Relaxed crystal structures

Y2O2S (Amm2), relaxed in r2SCAN:
{"group": "Amm2", "cell": {"a": 3.945, "b": 3.764, "c": 11.928}, "sites": [["Y", "2a", 0, 0, 0.104], ["Y", "2b", 0.5, 0, 0.4179], ["O", "2b", 0.5, 0, 0.015], ["O", "2a", 0, 0, 0.4978], ["S", "2b", 0.5, 0, 0.737]]}
